Relaxed structures from a DFT study of Sn on Si's site at the 30° Shockley partial in Si (Fd-3m)

They can include metastable forms and reference structures, such as a clean host or a free molecule. Learned potentials proposed many of the starting structures, and made any amorphous part.

The defect in the dipole's cell (Si575Sn), relaxed in r2SCAN:
576
Lattice="20.5541 -18.8822 0.9265 19.5229 18.8822 -0.7957 0 0 15.3992" pbc="T T T"
Si 11.993 9.029 -0.317
Si 27.566 9.828 -0.265
Si 16.5 5.887 -0.151
Si 25.381 6.671 -0.174
Si 25.362 9.02 -0.184
Si 14.236 9.803 -0.199
Si 14.264 12.168 -0.176
Si 16.55 3.531 -0.085
Si 23.224 3.529 -0.07
Si 23.172 5.882 -0.124
Si 18.726 6.666 -0.123
Si 18.708 9.022 -0.138
Si 20.931 9.805 -0.134
Si 20.941 12.162 -0.106
Si 16.505 12.949 -0.115
Si 23.16 12.949 -0.132
Si 23.197 15.305 -0.067
Si 21.016 2.74 -0.045
Si 16.567 15.308 -0.041
Si 18.81 16.105 -0.016
Si 12.379 -0.411 0.14
Si 18.91 -0.399 0.082
Si 14.55 0.389 0.067
Si 21.114 0.386 0.063
Si 12.422 -2.778 0.265
Si 25.748 -2.752 0.258
Si 28.084 -6.665 0.406
Si 10.288 -6.035 0.435
Si 10.284 -3.726 0.435
Si 30.321 -5.843 0.508
Si 30.322 -3.454 0.453
Si 8.047 -6.724 0.554
Si 5.879 -2.771 0.669
Si 32.596 -2.721 0.824
Si 5.956 -0.391 0.847
Si 3.793 0.41 0.939
Si 39.575 -0.411 1.071
Si 37.391 0.396 1.127
Si 4.067 2.765 1.162
Si 6.334 3.531 1.243
Si 32.822 -0.378 1.269
Si 6.378 5.895 1.319
Si 33.118 3.607 1.43
Si 33.134 5.947 1.478
Si 8.627 6.648 1.519
Si 28.69 6.741 1.623
Si 28.682 9.073 1.639
Si 10.876 9.839 1.581
Si 9.187 -0.624 1.714
Si 10.95 2.695 1.68
Si 30.907 2.882 1.657
Si 13.136 5.879 1.681
Si 26.501 5.901 1.742
Si 15.36 9.025 1.739
Si 13.173 3.517 1.762
Si 26.542 3.547 1.795
Si 19.842 5.88 1.811
Si 15.368 6.664 1.76
Si 22.059 6.663 1.801
Si 22.038 9.016 1.788
Si 17.592 9.807 1.784
Si 24.253 9.799 1.75
Si 24.255 12.148 1.775
Si 17.611 12.166 1.812
Si 19.84 12.951 1.829
Si 17.678 2.743 1.863
Si 24.344 2.745 1.857
Si 19.894 3.526 1.869
Si 19.894 15.308 1.9
Si 22.119 16.106 1.883
Si 15.593 -0.4 2.042
Si 22.254 -0.402 1.986
Si 28.824 -0.38 1.958
Si 11.246 0.369 2.036
Si 17.797 0.39 2.004
Si 24.453 0.39 1.955
Si 17.972 -16.116 2.094
Si 20.196 -15.318 2.077
Si 20.173 -3.537 2.115
Si 15.723 -2.753 2.129
Si 22.389 -2.755 2.122
Si 20.242 -12.962 2.15
Si 15.823 -12.157 2.203
Si 22.471 -12.178 2.167
Si 15.821 -9.808 2.229
Si 22.486 -9.819 2.197
Si 18.037 -9.027 2.192
Si 24.718 -9.041 2.245
Si 18.013 -6.674 2.18
Si 24.706 -6.679 2.224
Si 13.57 -5.904 2.243
Si 20.23 -5.892 2.171
Si 13.526 -3.552 2.192
Si 26.897 -3.528 2.223
Si 11.387 -9.061 2.35
Si 26.937 -5.892 2.303
Si 9.171 -2.883 2.327
Si 29.122 -2.707 2.307
Si 30.888 0.617 2.252
Si 29.201 -9.852 2.404
Si 11.374 -6.724 2.372
Si 31.451 -6.662 2.466
Si 6.942 -5.953 2.499
Si 6.962 -3.615 2.545
Si 33.701 -5.907 2.66
Si 33.746 -3.541 2.732
Si 7.26 0.367 2.696
Si 36.016 -2.775 2.813
Si 2.731 -0.407 2.86
Si 0.545 0.398 2.912
Si 36.297 -0.42 3.032
Si 34.13 0.381 3.117
Si 7.479 2.708 3.151
Si 34.202 2.762 3.304
Si 32.028 6.716 3.423
Si 9.749 3.434 3.537
Si 29.791 3.721 3.547
Si 9.754 5.826 3.478
Si 29.786 6.031 3.546
Si 11.994 9.029 3.534
Si 11.989 6.649 3.579
Si 14.233 9.811 3.65
Si 27.576 9.823 3.588
Si 14.316 2.736 3.729
Si 27.652 2.771 3.719
Si 16.495 5.881 3.701
Si 23.179 5.883 3.725
Si 18.721 6.664 3.728
Si 25.389 6.677 3.674
Si 18.708 9.021 3.711
Si 25.366 9.027 3.666
Si 20.931 9.806 3.716
Si 14.255 12.18 3.672
Si 20.948 12.163 3.742
Si 16.498 12.952 3.739
Si 23.169 12.95 3.716
Si 21.021 2.742 3.804
Si 16.543 3.524 3.768
Si 23.229 3.529 3.779
Si 16.553 15.311 3.813
Si 23.22 15.308 3.779
Si 18.793 16.105 3.837
Si 18.945 -0.397 3.922
Si 25.519 -0.399 3.918
Si 14.436 0.387 3.949
Si 21.145 0.388 3.904
Si 27.693 0.402 3.851
Si 21.282 -16.115 3.995
Si 16.886 -15.316 4.042
Si 23.523 -15.32 4.021
Si 19.051 -2.751 4.029
Si 12.224 -0.428 4.047
Si 16.918 -12.959 4.109
Si 23.578 -12.961 4.095
Si 19.138 -12.172 4.084
Si 19.145 -9.816 4.114
Si 21.368 -9.034 4.119
Si 21.348 -6.677 4.105
Si 16.901 -5.893 4.106
Si 23.574 -5.898 4.133
Si 16.845 -3.54 4.053
Si 23.521 -3.542 4.068
Si 12.414 -2.774 4.123
Si 25.741 -2.746 4.11
Si 25.819 -12.186 4.161
Si 12.508 -9.834 4.244
Si 25.844 -9.819 4.184
Si 14.712 -9.029 4.164
Si 14.691 -6.68 4.156
Si 28.084 -9.039 4.301
Si 28.092 -6.659 4.254
Si 10.244 -5.912 4.293
Si 10.225 -3.552 4.3
Si 30.344 -3.452 4.291
Si 8.043 -6.716 4.409
Si 30.331 -5.841 4.351
Si 5.921 -2.79 4.512
Si 6.141 -0.429 4.635
Si 32.632 -2.735 4.654
Si 3.936 0.393 4.743
Si 30.936 0.613 4.716
Si 32.991 -0.404 5.014
Si 39.505 -0.409 4.95
Si 37.314 0.395 5.011
Si 4.088 2.757 5.002
Si 6.349 3.522 5.077
Si 6.387 5.89 5.16
Si 33.135 3.611 5.251
Si 33.14 5.949 5.323
Si 30.933 2.867 5.374
Si 8.632 6.648 5.364
Si 10.876 9.843 5.43
Si 10.922 2.682 5.545
Si 13.127 5.869 5.535
Si 28.692 6.732 5.504
Si 28.684 9.067 5.504
Si 13.158 3.502 5.617
Si 26.538 3.548 5.642
Si 26.497 5.901 5.596
Si 15.362 6.658 5.609
Si 22.06 6.663 5.649
Si 15.358 9.02 5.583
Si 22.037 9.016 5.637
Si 17.591 9.803 5.632
Si 24.251 9.798 5.602
Si 24.25 12.146 5.63
Si 28.988 -0.356 5.7
Si 17.682 2.744 5.711
Si 24.341 2.746 5.712
Si 19.897 3.527 5.718
Si 19.844 5.881 5.66
Si 17.614 12.162 5.657
Si 19.844 12.95 5.674
Si 19.9 15.308 5.74
Si 22.127 16.107 5.722
Si 15.626 -0.401 5.847
Si 17.82 0.392 5.826
Si 24.431 0.391 5.833
Si 20.187 -15.318 5.933
Si 22.236 -0.403 5.856
Si 17.959 -16.117 5.951
Si 20.237 -12.961 6.002
Si 15.827 -12.155 6.048
Si 22.467 -12.173 6.02
Si 22.487 -9.813 6.047
Si 18.038 -9.026 6.043
Si 18.012 -6.674 6.034
Si 20.228 -5.892 6.023
Si 13.532 -3.556 6.041
Si 20.171 -3.538 5.967
Si 15.728 -2.755 5.97
Si 22.386 -2.755 5.973
Si 11.089 0.35 5.987
Si 15.822 -9.807 6.079
Si 24.721 -9.033 6.096
Si 24.714 -6.669 6.073
Si 13.575 -5.908 6.085
Si 26.949 -5.878 6.149
Si 26.917 -3.509 6.067
Si 29.155 -2.689 6.139
Si 11.387 -9.067 6.173
Si 11.378 -6.73 6.172
Si 29.202 -9.851 6.252
Si 31.447 -6.657 6.318
Si 9.144 -2.872 6.306
Si 6.934 -5.953 6.356
Si 6.943 -3.617 6.426
Si 33.695 -5.902 6.517
Si 33.737 -3.535 6.596
Si 36.001 -2.769 6.672
Si 2.789 -0.405 6.652
Si 0.599 0.398 6.714
Si 7.095 0.396 6.651
Si 36.177 -0.405 6.92
Si 9.143 -0.62 6.963
Si 33.974 0.416 7.017
Si 7.45 2.726 7.021
Si 34.165 2.779 7.16
Si 9.746 5.831 7.332
Si 32.029 6.717 7.27
Si 9.734 3.443 7.393
Si 29.844 3.563 7.37
Si 29.825 5.919 7.38
Si 11.984 6.651 7.43
Si 11.993 9.03 7.382
Si 27.564 9.832 7.433
Si 16.5 5.888 7.55
Si 25.382 6.67 7.526
Si 25.362 9.019 7.516
Si 14.235 9.804 7.495
Si 14.264 12.169 7.514
Si 27.83 0.416 7.631
Si 14.33 2.737 7.575
Si 27.659 2.766 7.558
Si 16.549 3.532 7.616
Si 23.225 3.53 7.63
Si 23.171 5.882 7.576
Si 18.725 6.667 7.578
Si 18.707 9.023 7.562
Si 20.931 9.806 7.567
Si 20.94 12.162 7.595
Si 23.159 12.949 7.569
Si 16.504 12.95 7.582
Si 23.196 15.306 7.634
Si 25.62 -0.396 7.728
Si 21.017 2.74 7.655
Si 16.566 15.309 7.654
Si 18.808 16.105 7.679
Si 21.293 -16.115 7.837
Si 12.378 -0.41 7.84
Si 18.906 -0.399 7.781
Si 14.549 0.39 7.768
Si 21.109 0.386 7.76
Si 16.866 -15.318 7.895
Si 23.533 -15.322 7.86
Si 23.583 -12.963 7.938
Si 19.132 -12.174 7.935
Si 16.837 -3.538 7.905
Si 23.528 -3.536 7.914
Si 19.044 -2.752 7.879
Si 16.91 -12.96 7.961
Si 25.825 -12.192 8.005
Si 19.145 -9.817 7.964
Si 25.846 -9.823 8.031
Si 14.707 -9.033 8.014
Si 21.369 -9.033 7.969
Si 14.681 -6.684 8.008
Si 21.353 -6.675 7.953
Si 16.891 -5.892 7.957
Si 23.58 -5.894 7.981
Si 12.422 -2.778 7.965
Si 25.754 -2.745 7.954
Si 12.493 -9.819 8.093
Si 28.084 -9.039 8.149
Si 28.089 -6.658 8.104
Si 10.288 -6.034 8.134
Si 10.284 -3.726 8.136
Si 30.332 -3.444 8.146
Si 30.325 -5.835 8.205
Si 8.046 -6.721 8.254
Si 5.878 -2.77 8.371
Si 32.608 -2.727 8.522
Si 5.955 -0.39 8.548
Si 3.792 0.411 8.639
Si 39.572 -0.409 8.757
Si 37.387 0.397 8.802
Si 32.849 -0.385 8.941
Si 4.066 2.765 8.861
Si 6.334 3.531 8.942
Si 6.378 5.896 9.018
Si 33.118 3.607 9.126
Si 33.135 5.947 9.176
Si 8.627 6.649 9.218
Si 30.904 2.89 9.332
Si 28.695 6.731 9.301
Si 28.685 9.066 9.327
Si 10.875 9.842 9.28
Si 9.187 -0.624 9.417
Si 10.95 2.695 9.38
Si 13.136 5.88 9.381
Si 26.505 5.894 9.439
Si 15.358 9.028 9.436
Si 13.173 3.517 9.462
Si 26.551 3.539 9.494
Si 19.842 5.88 9.512
Si 15.368 6.667 9.459
Si 22.059 6.663 9.502
Si 22.038 9.016 9.488
Si 17.59 9.808 9.484
Si 24.254 9.799 9.451
Si 24.254 12.148 9.475
Si 17.609 12.168 9.512
Si 19.838 12.953 9.528
Si 28.823 -0.381 9.63
Si 24.461 0.389 9.634
Si 17.678 2.743 9.563
Si 24.35 2.744 9.554
Si 19.895 3.526 9.569
Si 19.89 15.31 9.599
Si 22.116 16.107 9.582
Si 15.594 -0.4 9.742
Si 22.26 -0.403 9.675
Si 11.246 0.369 9.737
Si 17.798 0.391 9.704
Si 17.967 -16.116 9.792
Si 20.193 -15.319 9.776
Si 20.242 -12.962 9.848
Si 20.174 -3.537 9.813
Si 15.723 -2.754 9.828
Si 22.39 -2.755 9.818
Si 30.898 0.612 9.811
Si 15.823 -12.157 9.902
Si 22.471 -12.178 9.866
Si 15.822 -9.808 9.928
Si 22.487 -9.819 9.896
Si 18.037 -9.026 9.891
Si 24.719 -9.04 9.944
Si 18.014 -6.674 9.879
Si 24.708 -6.678 9.923
Si 13.57 -5.905 9.941
Si 20.23 -5.891 9.869
Si 13.526 -3.552 9.892
Si 26.901 -3.525 9.92
Si 11.387 -9.063 10.047
Si 26.94 -5.889 10.002
Si 9.17 -2.884 10.027
Si 29.127 -2.703 10
Si 29.201 -9.851 10.102
Si 11.375 -6.726 10.07
Si 31.45 -6.657 10.165
Si 6.942 -5.954 10.199
Si 6.962 -3.616 10.245
Si 33.706 -5.919 10.355
Si 33.758 -3.56 10.425
Si 7.259 0.367 10.397
Si 36.022 -2.774 10.512
Si 2.723 -0.406 10.557
Si 0.534 0.399 10.608
Si 36.318 -0.418 10.713
Si 34.158 0.379 10.793
Si 7.479 2.708 10.85
Si 34.193 2.762 11.008
Si 32.028 6.716 11.122
Si 9.748 3.435 11.236
Si 29.788 3.73 11.233
Si 9.753 5.826 11.177
Si 29.781 6.037 11.232
Si 11.993 9.031 11.233
Si 11.988 6.65 11.278
Si 27.58 9.814 11.283
Si 14.317 2.737 11.428
Si 27.656 2.76 11.423
Si 16.495 5.883 11.4
Si 23.182 5.881 11.423
Si 18.721 6.664 11.428
Si 25.393 6.673 11.372
Si 18.707 9.022 11.411
Si 25.368 9.024 11.364
Si 14.233 9.811 11.35
Si 20.931 9.806 11.415
Si 14.255 12.179 11.375
Si 20.946 12.164 11.442
Si 16.497 12.954 11.44
Si 23.168 12.95 11.415
Si 27.678 0.386 11.539
Si 21.025 2.741 11.502
Si 16.543 3.525 11.467
Si 23.233 3.527 11.477
Si 16.552 15.313 11.516
Si 23.218 15.308 11.478
Si 18.792 16.106 11.538
Si 18.952 -0.396 11.62
Si 25.504 -0.404 11.603
Si 14.437 0.387 11.649
Si 21.155 0.388 11.599
Si 21.278 -16.116 11.693
Si 16.88 -15.316 11.742
Si 23.52 -15.321 11.72
Si 19.054 -2.75 11.727
Si 12.225 -0.428 11.747
Si 16.918 -12.958 11.808
Si 23.576 -12.962 11.794
Si 19.138 -12.173 11.782
Si 19.144 -9.816 11.813
Si 21.368 -9.035 11.817
Si 21.347 -6.679 11.803
Si 16.902 -5.891 11.805
Si 23.571 -5.902 11.831
Si 16.847 -3.539 11.752
Si 23.519 -3.545 11.765
Si 12.415 -2.774 11.822
Si 25.738 -2.752 11.807
Si 25.818 -12.187 11.86
Si 12.509 -9.834 11.942
Si 25.843 -9.82 11.883
Si 14.714 -9.027 11.863
Si 14.692 -6.679 11.855
Si 28.084 -9.04 11.999
Si 28.091 -6.66 11.953
Si 10.245 -5.915 11.992
Si 10.225 -3.554 11.999
Si 30.344 -3.442 11.994
Si 8.045 -6.723 12.106
Si 30.331 -5.834 12.052
Si 5.92 -2.791 12.212
Si 6.135 -0.429 12.335
Si 32.657 -2.78 12.358
Si 3.929 0.392 12.443
Sn 30.951 0.581 12.465
Si 33.188 -0.504 12.724
Si 39.499 -0.407 12.652
Si 37.307 0.394 12.715
Si 4.085 2.756 12.701
Si 6.347 3.521 12.776
Si 6.386 5.889 12.86
Si 33.154 3.646 12.959
Si 33.158 5.975 13.025
Si 30.93 3.026 13.118
Si 8.631 6.647 13.063
Si 10.874 9.842 13.13
Si 10.922 2.681 13.245
Si 13.127 5.869 13.234
Si 28.695 6.726 13.204
Si 28.686 9.062 13.203
Si 13.158 3.502 13.316
Si 26.538 3.547 13.341
Si 26.499 5.9 13.295
Si 15.361 6.659 13.309
Si 22.062 6.662 13.347
Si 15.357 9.022 13.285
Si 22.038 9.015 13.335
Si 17.59 9.803 13.332
Si 24.253 9.797 13.299
Si 24.25 12.145 13.328
Si 17.683 2.744 13.409
Si 24.341 2.744 13.412
Si 19.899 3.526 13.415
Si 19.845 5.881 13.358
Si 17.613 12.163 13.358
Si 19.843 12.951 13.374
Si 19.899 15.309 13.441
Si 22.126 16.107 13.422
Si 15.63 -0.401 13.546
Si 28.83 -0.436 13.458
Si 17.825 0.392 13.524
Si 24.437 0.389 13.533
Si 20.183 -15.32 13.632
Si 22.241 -0.403 13.556
Si 17.956 -16.118 13.651
Si 20.234 -12.963 13.702
Si 22.463 -12.178 13.719
Si 15.84 -12.138 13.748
Si 22.481 -9.82 13.747
Si 18.043 -9.019 13.743
Si 18.015 -6.668 13.733
Si 20.231 -5.889 13.722
Si 13.533 -3.556 13.74
Si 20.173 -3.536 13.666
Si 15.729 -2.754 13.669
Si 22.388 -2.755 13.672
Si 11.089 0.349 13.686
Si 15.829 -9.794 13.779
Si 24.714 -9.044 13.796
Si 24.701 -6.685 13.772
Si 13.575 -5.908 13.784
Si 26.932 -5.903 13.849
Si 26.891 -3.545 13.769
Si 11.388 -9.068 13.872
Si 11.379 -6.731 13.871
Si 29.119 -2.742 13.85
Si 29.201 -9.853 13.952
Si 31.445 -6.657 14.019
Si 9.144 -2.873 14.005
Si 6.936 -5.957 14.053
Si 6.944 -3.621 14.124
Si 33.696 -5.913 14.228
Si 33.742 -3.55 14.312
Si 7.094 0.396 14.349
Si 36.002 -2.769 14.379
Si 2.784 -0.405 14.354
Si 0.592 0.398 14.418
Si 36.195 -0.406 14.648
Si 9.143 -0.621 14.66
Si 7.449 2.725 14.72
Si 33.997 0.411 14.752
Si 34.166 2.78 14.862
Si 9.746 5.831 15.031
Si 32.031 6.723 14.973
Si 9.733 3.443 15.092
Si 29.828 3.595 15.116
Si 29.818 5.943 15.105
Si 11.984 6.65 15.129
Si 14.33 2.737 15.274
Si 27.65 2.769 15.263
Si 27.791 0.419 15.38
Si 21.292 -16.116 15.537
Si 25.595 -0.4 15.452
Si 16.867 -15.318 15.597
Si 23.531 -15.324 15.56
Si 23.581 -12.965 15.638
Si 19.133 -12.174 15.636
Si 16.838 -3.537 15.605
Si 23.523 -3.54 15.617
Si 19.046 -2.751 15.579
Si 16.911 -12.959 15.661
Si 25.824 -12.194 15.705
Si 19.145 -9.817 15.664
Si 25.843 -9.826 15.731
Si 14.708 -9.03 15.715
Si 21.368 -9.034 15.669
Si 14.682 -6.681 15.708
Si 21.351 -6.677 15.654
Si 16.892 -5.89 15.657
Si 23.576 -5.898 15.682
Si 12.494 -9.814 15.795
Si 28.082 -9.044 15.85
